Relaxed structures: Pn-3m Cu2O(110) on Imma SiB3(010)

2 cells of Cu2O(110) on 1 of SiB3(010), with [1-10] along [001]; the film is strained by +3.4% and −1.5% in the plane and −1.7% along its normal. The learned potential PET-MAD placed the film on the substrate, for up to three pairs of terminations. DFT then relaxed up to 6 Å on each side of the interface, with the rest of the substrate held and the rest of the film rigid, and the same atoms of each slab alone.

The interface (96 B, 64 Cu, 32 O and 32 Si atoms), relaxed in r2SCAN+rVV10:
224
Lattice="6.1996 0 0 0 8.3524 0 0 0 61.44" pbc="T T F"
Si 6.019 2.188 6.926
Si 3.727 2.213 7.33
Si 6.197 0.407 8.321
Si 3.08 4.143 8.279
B 3.143 0.926 8.814
B 6.157 3.218 8.809
B 3.129 7.538 8.945
B 6.153 4.951 8.978
B 1.695 0.028 9.284
B 1.396 4.169 9.29
B 4.74 4.168 9.392
B 4.545 8.35 9.39
B 2.136 1.465 10.233
B 0.97 2.712 10.231
B 0.944 5.649 10.202
B 2.117 6.888 10.191
B 4.071 1.456 10.295
B 5.23 2.706 10.311
B 5.238 5.648 10.266
B 4.059 6.876 10.258
B 1.428 4.192 11.108
B 1.664 8.346 11.102
B 4.812 4.184 11.197
B 4.476 8.328 11.191
B 3.06 7.417 11.646
B 3.067 0.897 11.656
B 0.03 3.274 11.656
B 0.025 5.107 11.657
Si 3.115 4.177 12.188
Si 6.176 8.349 12.184
Si 2.706 1.936 13.371
Si 0.394 2.24 13.371
Si 0.394 6.112 13.371
Si 2.706 6.417 13.371
Si 6.184 0 14.567
Si 3.116 4.176 14.567
B 3.084 0.926 15.092
B 0.016 3.25 15.092
B 0.016 5.103 15.092
B 3.084 7.426 15.092
B 1.681 0 15.637
B 4.488 0 15.572
B 1.419 4.176 15.637
B 4.812 4.176 15.572
B 2.137 1.463 16.526
B 4.062 1.463 16.486
B 0.963 2.713 16.526
B 5.237 2.713 16.486
B 0.963 5.639 16.526
B 5.237 5.639 16.486
B 2.137 6.89 16.526
B 4.062 6.89 16.486
B 1.712 0 17.44
B 4.519 0 17.375
B 1.388 4.176 17.44
B 4.781 4.176 17.375
B 3.116 0.926 17.92
B 6.184 3.25 17.92
B 6.184 5.103 17.92
B 3.116 7.426 17.92
Si 0.016 0 18.446
Si 3.084 4.176 18.446
Si 3.494 1.936 19.642
Si 5.806 2.24 19.642
Si 5.806 6.112 19.642
Si 3.494 6.417 19.642
Si 0.016 0 20.838
Si 3.084 4.176 20.838
B 3.116 0.926 21.363
B 6.184 3.25 21.363
B 6.184 5.103 21.363
B 3.116 7.426 21.363
B 1.712 0 21.843
B 1.388 4.176 21.843
B 4.519 0 21.908
B 4.781 4.176 21.908
B 2.137 1.463 22.757
B 4.062 1.463 22.797
B 0.963 2.713 22.757
B 5.237 2.713 22.797
B 0.963 5.639 22.757
B 5.237 5.639 22.797
B 2.137 6.89 22.757
B 4.062 6.89 22.797
B 1.681 0 23.646
B 1.419 4.176 23.646
B 4.488 0 23.711
B 4.812 4.176 23.711
B 3.084 0.926 24.191
B 0.016 3.25 24.191
B 0.016 5.103 24.191
B 3.084 7.426 24.191
Si 6.184 0 24.717
Si 3.116 4.176 24.717
Si 2.706 1.936 25.913
Si 0.394 2.24 25.913
Si 0.394 6.112 25.913
Si 2.706 6.417 25.913
Si 3.099 4.237 27.095
Si 6.17 8.29 27.131
B 6.186 3.33 27.53
B 3.065 0.841 27.597
B 6.196 5.183 27.679
B 3.079 7.363 27.73
B 1.393 4.215 28.138
B 4.795 4.228 28.08
B 1.66 8.304 28.22
B 4.484 8.324 28.169
B 5.21 2.702 28.847
B 2.121 1.474 28.949
B 4.023 1.487 28.921
B 0.93 2.692 28.876
B 5.218 5.609 29.146
B 0.945 5.598 29.189
B 2.12 6.917 29.219
B 4.084 6.933 29.193
B 1.355 4.014 29.909
B 4.766 4.035 29.861
B 4.553 0.197 30.012
B 1.653 0.165 30.062
B 6.162 3.003 30.322
B 3.102 1.112 30.414
B 6.149 4.856 30.51
B 3.156 7.615 30.596
Si 3.072 3.703 30.807
Si 6.188 1.019 31.009
Cu 1.33 6.692 31.445
Cu 2.88 1.993 32.23
Si 5.754 5.503 32.338
Si 3.56 6.447 32.257
O 0.132 0.973 32.765
Cu 2.29 4.623 32.836
Cu 5.769 7.515 33.237
Cu 1.8 0.042 33.464
O 6.03 4.299 33.5
O 3.4 7.343 33.709
Cu 4.359 3.495 33.797
O 2.549 2.947 33.858
Cu 6.184 1.746 34.486
Cu 0.014 5.534 34.93
Cu 3.21 5.988 34.996
Cu 2.926 1.674 35.076
O 0.001 2.571 36.185
O 0.141 6.821 36.249
Cu 1.511 3.666 36.331
O 3.095 4.662 36.293
Cu 1.673 7.819 36.303
Cu 4.812 7.82 36.309
O 3.247 0.413 36.356
Cu 4.655 3.616 36.353
Cu 0.067 1.591 37.745
Cu 3.167 1.591 37.746
Cu 0.067 5.768 37.745
Cu 3.167 5.768 37.746
O 0.064 0.499 39.22
O 3.165 2.684 39.22
Cu 1.614 3.679 39.219
Cu 4.713 3.681 39.22
O 0.064 4.675 39.22
O 3.165 6.861 39.22
Cu 1.614 7.855 39.219
Cu 4.713 7.858 39.22
Cu 0.067 1.591 40.694
Cu 3.167 1.591 40.693
Cu 0.067 5.768 40.694
Cu 3.167 5.768 40.693
O 3.164 0.499 42.168
O 0.065 2.684 42.169
Cu 1.613 3.681 42.168
Cu 4.713 3.679 42.167
O 3.164 4.675 42.168
O 0.065 6.861 42.169
Cu 1.613 7.858 42.168
Cu 4.713 7.855 42.167
Cu 0.067 1.591 43.642
Cu 3.167 1.591 43.643
Cu 0.067 5.768 43.642
Cu 3.167 5.768 43.643
O 0.064 0.499 45.116
O 3.165 2.684 45.117
Cu 1.614 3.679 45.116
Cu 4.713 3.681 45.117
O 0.064 4.675 45.116
O 3.165 6.861 45.117
Cu 1.614 7.855 45.116
Cu 4.713 7.858 45.117
Cu 0.067 1.591 46.591
Cu 3.167 1.591 46.59
Cu 0.067 5.768 46.591
Cu 3.167 5.768 46.59
O 3.164 0.499 48.064
O 0.065 2.684 48.065
Cu 1.613 3.681 48.065
Cu 4.713 3.679 48.064
O 3.164 4.675 48.064
O 0.065 6.861 48.065
Cu 1.613 7.858 48.065
Cu 4.713 7.855 48.064
Cu 0.067 1.591 49.538
Cu 3.167 1.591 49.539
Cu 0.067 5.768 49.538
Cu 3.167 5.768 49.539
O 0.063 0.551 51.036
O 3.163 2.709 50.974
Cu 1.625 3.737 50.999
Cu 4.701 3.734 51.002
O 0.063 4.727 51.036
O 3.163 6.886 50.974
Cu 1.625 7.913 50.999
Cu 4.701 7.91 51.002
Cu 3.166 1.441 52.329
Cu 3.166 5.617 52.329
Cu 0.06 1.709 52.489
Cu 0.06 5.886 52.489
Cu 1.506 3.924 53.792
Cu 4.799 3.924 53.796
Cu 1.506 8.1 53.792
Cu 4.799 8.1 53.796
O 0.053 2.862 53.894
O 0.053 7.038 53.894
O 3.154 0.589 54.029
O 3.154 4.765 54.029
Cu 3.15 2.407 54.575
Cu 3.15 6.583 54.575

The strained slab of Pn-3m Cu2O(110) alone (64 Cu and 32 O atoms), relaxed in r2SCAN+rVV10:
96
Lattice="6.1996 0 0 0 8.3524 0 0 0 34.56" pbc="T T F"
Cu 4.604 1.345 6.59
Cu 1.504 6.076 6.591
O 0.93 0.491 6.705
O 4.03 6.929 6.706
O 3.374 2.768 6.755
O 0.274 4.652 6.753
Cu 5.687 7.715 6.796
Cu 2.587 8.058 6.796
Cu 1.758 3.594 6.905
Cu 4.858 3.826 6.905
Cu 0.441 1.547 8.144
Cu 3.54 5.872 8.145
Cu 3.102 1.854 8.395
Cu 0.001 5.564 8.394
O 0.038 2.654 9.616
O 3.138 4.761 9.615
O 3.134 0.515 9.693
Cu 1.596 3.7 9.665
Cu 4.696 3.716 9.665
O 0.034 6.9 9.695
Cu 1.593 7.867 9.762
Cu 4.693 7.901 9.763
Cu 0.03 1.618 11.134
Cu 3.13 1.618 11.135
Cu 0.03 5.794 11.134
Cu 3.13 5.794 11.135
O 0.027 0.525 12.609
O 3.128 2.711 12.609
Cu 1.577 3.705 12.608
Cu 4.676 3.708 12.609
O 0.027 4.702 12.609
O 3.128 6.887 12.609
Cu 1.577 7.881 12.608
Cu 4.676 7.884 12.609
Cu 0.03 1.618 14.084
Cu 3.13 1.618 14.082
Cu 0.03 5.794 14.084
Cu 3.13 5.794 14.082
O 3.127 0.525 15.557
O 0.028 2.711 15.558
Cu 1.576 3.708 15.557
Cu 4.676 3.705 15.556
O 3.127 4.702 15.557
O 0.028 6.887 15.558
Cu 1.576 7.884 15.557
Cu 4.676 7.881 15.556
Cu 0.03 1.618 17.031
Cu 3.13 1.618 17.032
Cu 0.03 5.794 17.031
Cu 3.13 5.794 17.032
O 0.027 0.525 18.505
O 3.128 2.711 18.506
Cu 1.577 3.705 18.505
Cu 4.676 3.708 18.506
O 0.027 4.702 18.505
O 3.128 6.887 18.506
Cu 1.577 7.881 18.505
Cu 4.676 7.884 18.506
Cu 0.03 1.618 19.98
Cu 3.13 1.618 19.979
Cu 0.03 5.794 19.98
Cu 3.13 5.794 19.979
O 3.127 0.525 21.453
O 0.028 2.711 21.454
Cu 1.576 3.708 21.454
Cu 4.676 3.705 21.453
O 3.127 4.702 21.453
O 0.028 6.887 21.454
Cu 1.576 7.884 21.454
Cu 4.676 7.881 21.453
Cu 0.03 1.618 22.927
Cu 3.13 1.618 22.928
Cu 0.03 5.794 22.927
Cu 3.13 5.794 22.928
O 0.026 0.577 24.425
O 3.126 2.736 24.363
Cu 1.588 3.764 24.388
Cu 4.664 3.76 24.391
O 0.026 4.754 24.425
O 3.126 6.912 24.363
Cu 1.588 7.94 24.388
Cu 4.664 7.936 24.391
Cu 3.128 1.467 25.718
Cu 3.128 5.644 25.718
Cu 0.023 1.736 25.878
Cu 0.023 5.912 25.878
Cu 1.469 3.95 27.181
Cu 4.761 3.951 27.185
Cu 1.469 8.127 27.181
Cu 4.761 8.127 27.185
O 0.016 2.888 27.283
O 0.016 7.065 27.283
O 3.116 0.616 27.418
O 3.116 4.792 27.418
Cu 3.113 2.433 27.964
Cu 3.113 6.609 27.964
